Relaxed structures from a DFT study of CHOH adsorbed on Ru(0001) precovered with 3.9 O per nm²

They can include metastable forms and reference structures, such as a clean host or a free molecule. Learned potentials proposed many of the starting structures, and made any amorphous part.

A slab (CH2O5Ru64), relaxed in rev-vdW-DF2 with the first 32 atoms held:
72
Lattice="10.8425 0 0 -5.4212 9.3898 0 0 0 22.5" pbc="T T F"
Ru 0 1.565 6
Ru 2.711 1.565 6
Ru 5.421 1.565 6
Ru 8.132 1.565 6
Ru -1.355 3.912 6
Ru 1.355 3.912 6
Ru 4.066 3.912 6
Ru 6.777 3.912 6
Ru -2.711 6.26 6
Ru 0 6.26 6
Ru 2.711 6.26 6
Ru 5.421 6.26 6
Ru -4.066 8.607 6
Ru -1.355 8.607 6
Ru 1.355 8.607 6
Ru 4.066 8.607 6
Ru 1.355 0.783 8.138
Ru 4.066 0.783 8.138
Ru 6.777 0.783 8.138
Ru 9.487 0.783 8.138
Ru 0 3.13 8.138
Ru 2.711 3.13 8.138
Ru 5.421 3.13 8.138
Ru 8.132 3.13 8.138
Ru -1.355 5.477 8.138
Ru 1.355 5.477 8.138
Ru 4.066 5.477 8.138
Ru 6.777 5.477 8.138
Ru -2.711 7.825 8.138
Ru 0 7.825 8.138
Ru 2.711 7.825 8.138
Ru 5.421 7.825 8.138
Ru -1.341 3.907 10.225
Ru 4.064 3.905 10.226
Ru -4.059 8.604 10.24
Ru 1.362 8.602 10.249
Ru 0.026 1.576 10.289
Ru 2.687 1.579 10.288
Ru 5.442 1.577 10.281
Ru 8.109 1.578 10.278
Ru 1.36 3.886 10.293
Ru 6.779 3.873 10.287
Ru -2.689 6.268 10.296
Ru -0.019 6.279 10.288
Ru 2.732 6.277 10.293
Ru 5.402 6.271 10.296
Ru -1.355 8.58 10.294
Ru 4.072 8.577 10.292
Ru 4.064 0.794 12.303
Ru 9.488 0.793 12.3
Ru 1.355 5.478 12.302
Ru 6.779 5.474 12.324
Ru 6.774 0.824 12.365
Ru 1.352 0.877 12.395
Ru 0.071 3.091 12.4
Ru 2.641 3.094 12.397
Ru -1.342 5.565 12.384
Ru 4.053 5.565 12.387
Ru -2.626 7.784 12.393
Ru -0.078 7.788 12.396
Ru 2.797 7.782 12.398
Ru 5.345 7.789 12.392
Ru 5.481 3.083 12.479
Ru 8.085 3.077 12.461
O -4.058 8.607 13.53
O 1.36 8.592 13.546
O -1.282 3.968 13.586
O 3.988 3.961 13.571
C 6.787 3.374 14.027
O 6.78 4.77 14.443
H 6.811 2.728 14.919
H 7.626 4.971 14.9

A slab (CH2O5Ru64), relaxed in rev-vdW-DF2 with the first 32 atoms held:
72
Lattice="10.8425 0 0 -5.4212 9.3898 0 0 0 22.5" pbc="T T F"
Ru 0 1.565 6
Ru 2.711 1.565 6
Ru 5.421 1.565 6
Ru 8.132 1.565 6
Ru -1.355 3.912 6
Ru 1.355 3.912 6
Ru 4.066 3.912 6
Ru 6.777 3.912 6
Ru -2.711 6.26 6
Ru 0 6.26 6
Ru 2.711 6.26 6
Ru 5.421 6.26 6
Ru -4.066 8.607 6
Ru -1.355 8.607 6
Ru 1.355 8.607 6
Ru 4.066 8.607 6
Ru 1.355 0.783 8.138
Ru 4.066 0.783 8.138
Ru 6.777 0.783 8.138
Ru 9.487 0.783 8.138
Ru 0 3.13 8.138
Ru 2.711 3.13 8.138
Ru 5.421 3.13 8.138
Ru 8.132 3.13 8.138
Ru -1.355 5.477 8.138
Ru 1.355 5.477 8.138
Ru 4.066 5.477 8.138
Ru 6.777 5.477 8.138
Ru -2.711 7.825 8.138
Ru 0 7.825 8.138
Ru 2.711 7.825 8.138
Ru 5.421 7.825 8.138
Ru 0.011 1.564 10.239
Ru 5.427 1.563 10.238
Ru -2.703 6.257 10.24
Ru 2.717 6.254 10.239
Ru 2.72 1.541 10.271
Ru 8.138 1.539 10.291
Ru -1.334 3.924 10.289
Ru 1.34 3.929 10.266
Ru 4.082 3.918 10.29
Ru 6.756 3.926 10.292
Ru 0.009 6.235 10.299
Ru 5.427 6.234 10.296
Ru -4.041 8.613 10.289
Ru -1.374 8.623 10.297
Ru 1.382 8.618 10.294
Ru 4.046 8.622 10.289
Ru 8.137 3.128 12.301
Ru 0.002 7.826 12.306
Ru 5.423 7.829 12.302
Ru 1.433 0.724 12.376
Ru 3.995 0.736 12.398
Ru 6.867 0.736 12.396
Ru 9.418 0.744 12.4
Ru 2.707 3.127 12.43
Ru -0.01 3.215 12.373
Ru 5.432 3.215 12.389
Ru -1.27 5.428 12.393
Ru 1.282 5.441 12.398
Ru 4.154 5.439 12.393
Ru 6.705 5.437 12.396
Ru -2.712 7.911 12.393
Ru 2.715 7.917 12.395
O 5.443 1.556 13.529
O -2.697 6.258 13.531
O 2.722 6.273 13.531
O 0.021 1.569 13.577
C 2.685 3.11 14.392
H 1.062 2.179 14.788
H 3.514 3.585 14.95
O 1.832 2.622 15.257

A slab (CH2O5Ru64), relaxed in rev-vdW-DF2 with the first 32 atoms held:
72
Lattice="10.8425 0 0 -5.4212 9.3898 0 0 0 22.5" pbc="T T F"
Ru 0 1.565 6
Ru 2.711 1.565 6
Ru 5.421 1.565 6
Ru 8.132 1.565 6
Ru -1.355 3.912 6
Ru 1.355 3.912 6
Ru 4.066 3.912 6
Ru 6.777 3.912 6
Ru -2.711 6.26 6
Ru 0 6.26 6
Ru 2.711 6.26 6
Ru 5.421 6.26 6
Ru -4.066 8.607 6
Ru -1.355 8.607 6
Ru 1.355 8.607 6
Ru 4.066 8.607 6
Ru 1.355 0.783 8.138
Ru 4.066 0.783 8.138
Ru 6.777 0.783 8.138
Ru 9.487 0.783 8.138
Ru 0 3.13 8.138
Ru 2.711 3.13 8.138
Ru 5.421 3.13 8.138
Ru 8.132 3.13 8.138
Ru -1.355 5.477 8.138
Ru 1.355 5.477 8.138
Ru 4.066 5.477 8.138
Ru 6.777 5.477 8.138
Ru -2.711 7.825 8.138
Ru 0 7.825 8.138
Ru 2.711 7.825 8.138
Ru 5.421 7.825 8.138
Ru 1.362 3.909 10.244
Ru 6.783 3.908 10.243
Ru -1.344 8.599 10.238
Ru 4.069 8.6 10.239
Ru -0.019 1.583 10.289
Ru 2.731 1.583 10.292
Ru 5.396 1.582 10.291
Ru 8.158 1.579 10.294
Ru -1.355 3.887 10.295
Ru 4.073 3.884 10.295
Ru -2.735 6.271 10.284
Ru 0.028 6.273 10.278
Ru 2.681 6.275 10.28
Ru 5.448 6.269 10.285
Ru -4.061 8.583 10.289
Ru 1.359 8.56 10.271
Ru 1.355 0.786 12.3
Ru 6.775 0.771 12.333
Ru -1.346 5.499 12.298
Ru 4.056 5.498 12.298
Ru 4.045 0.876 12.39
Ru 9.509 0.877 12.39
Ru -0.075 3.103 12.396
Ru 2.794 3.097 12.398
Ru 5.349 3.095 12.397
Ru 8.213 3.089 12.399
Ru 1.353 5.536 12.382
Ru 6.776 5.57 12.393
Ru -2.785 7.789 12.391
Ru 5.504 7.784 12.392
Ru 0.037 7.791 12.479
Ru 2.681 7.797 12.477
O 1.363 3.906 13.548
O 6.784 3.92 13.531
O 4.182 8.65 13.579
O -1.459 8.651 13.581
C 1.361 8.572 13.862
H 6.784 0.409 14.075
H 1.354 7.23 15.22
O 1.357 8.209 15.176

A slab (CH2O5Ru64), relaxed in rev-vdW-DF2 with the first 32 atoms held:
72
Lattice="10.8425 0 0 -5.4212 9.3898 0 0 0 22.5" pbc="T T F"
Ru 0 1.565 6
Ru 2.711 1.565 6
Ru 5.421 1.565 6
Ru 8.132 1.565 6
Ru -1.355 3.912 6
Ru 1.355 3.912 6
Ru 4.066 3.912 6
Ru 6.777 3.912 6
Ru -2.711 6.26 6
Ru 0 6.26 6
Ru 2.711 6.26 6
Ru 5.421 6.26 6
Ru -4.066 8.607 6
Ru -1.355 8.607 6
Ru 1.355 8.607 6
Ru 4.066 8.607 6
Ru 1.355 0.783 8.138
Ru 4.066 0.783 8.138
Ru 6.777 0.783 8.138
Ru 9.487 0.783 8.138
Ru 0 3.13 8.138
Ru 2.711 3.13 8.138
Ru 5.421 3.13 8.138
Ru 8.132 3.13 8.138
Ru -1.355 5.477 8.138
Ru 1.355 5.477 8.138
Ru 4.066 5.477 8.138
Ru 6.777 5.477 8.138
Ru -2.711 7.825 8.138
Ru 0 7.825 8.138
Ru 2.711 7.825 8.138
Ru 5.421 7.825 8.138
Ru -1.341 3.91 10.218
Ru 4.066 3.908 10.223
Ru -4.056 8.594 10.249
Ru -1.359 8.59 10.244
Ru 0.007 1.578 10.287
Ru 2.707 1.576 10.303
Ru 5.426 1.576 10.281
Ru 8.13 1.581 10.267
Ru 1.361 3.89 10.295
Ru 6.779 3.879 10.288
Ru -2.692 6.276 10.303
Ru -0.015 6.278 10.284
Ru 2.731 6.266 10.266
Ru 5.401 6.269 10.296
Ru 1.355 8.593 10.287
Ru 4.077 8.587 10.271
Ru 6.818 0.793 12.312
Ru 9.447 0.76 12.307
Ru 1.353 5.538 12.308
Ru 6.785 5.49 12.328
Ru 2.727 7.815 12.333
Ru 4.096 0.813 12.371
Ru 1.326 0.878 12.394
Ru 0.07 3.098 12.403
Ru 2.647 3.082 12.4
Ru -1.348 5.506 12.363
Ru 4.051 5.569 12.389
Ru -2.681 7.778 12.435
Ru 0.062 7.781 12.396
Ru 5.346 7.791 12.385
Ru 5.466 3.084 12.467
Ru 8.088 3.093 12.456
O -1.281 3.943 13.602
O 3.982 3.963 13.568
O -4.146 8.651 13.561
O -1.253 8.655 13.603
C 6.779 3.37 14.014
O 6.76 4.763 14.441
H 6.8 2.719 14.902
H 7.592 4.965 14.924

A slab (CH2O5Ru64), relaxed in rev-vdW-DF2 with the first 32 atoms held:
72
Lattice="10.8425 0 0 -5.4212 9.3898 0 0 0 22.5" pbc="T T F"
Ru 0 1.565 6
Ru 2.711 1.565 6
Ru 5.421 1.565 6
Ru 8.132 1.565 6
Ru -1.355 3.912 6
Ru 1.355 3.912 6
Ru 4.066 3.912 6
Ru 6.777 3.912 6
Ru -2.711 6.26 6
Ru 0 6.26 6
Ru 2.711 6.26 6
Ru 5.421 6.26 6
Ru -4.066 8.607 6
Ru -1.355 8.607 6
Ru 1.355 8.607 6
Ru 4.066 8.607 6
Ru 1.355 0.783 8.138
Ru 4.066 0.783 8.138
Ru 6.777 0.783 8.138
Ru 9.487 0.783 8.138
Ru 0 3.13 8.138
Ru 2.711 3.13 8.138
Ru 5.421 3.13 8.138
Ru 8.132 3.13 8.138
Ru -1.355 5.477 8.138
Ru 1.355 5.477 8.138
Ru 4.066 5.477 8.138
Ru 6.777 5.477 8.138
Ru -2.711 7.825 8.138
Ru 0 7.825 8.138
Ru 2.711 7.825 8.138
Ru 5.421 7.825 8.138
Ru 1.371 3.907 10.224
Ru 6.772 3.906 10.223
Ru -1.349 8.602 10.239
Ru -0.015 1.588 10.278
Ru 2.736 1.574 10.291
Ru 5.397 1.578 10.289
Ru 8.147 1.585 10.28
Ru -1.351 3.874 10.299
Ru 4.071 3.884 10.296
Ru -2.734 6.268 10.284
Ru 0.027 6.264 10.287
Ru 2.69 6.277 10.29
Ru 5.443 6.275 10.293
Ru -4.061 8.575 10.291
Ru 1.357 8.577 10.292
Ru 4.072 8.599 10.256
Ru 1.359 0.78 12.3
Ru 6.769 0.781 12.301
Ru -1.356 5.494 12.288
Ru 4.065 5.476 12.304
Ru 9.485 0.806 12.35
Ru 4.065 0.871 12.393
Ru 2.783 3.084 12.4
Ru 5.354 3.088 12.4
Ru 1.346 5.546 12.396
Ru 6.784 5.548 12.395
Ru -2.787 7.775 12.397
Ru 0.083 7.769 12.397
Ru 2.625 7.774 12.399
Ru 5.514 7.768 12.4
Ru -0.073 3.077 12.479
Ru 8.209 3.072 12.474
O -1.348 8.605 13.527
O 4.072 8.575 13.539
O 1.425 3.937 13.573
O 6.718 3.94 13.572
C -1.353 2.939 14.149
H 9.49 1.974 14.689
H -1.359 4.796 14.737
O -1.357 3.89 15.123
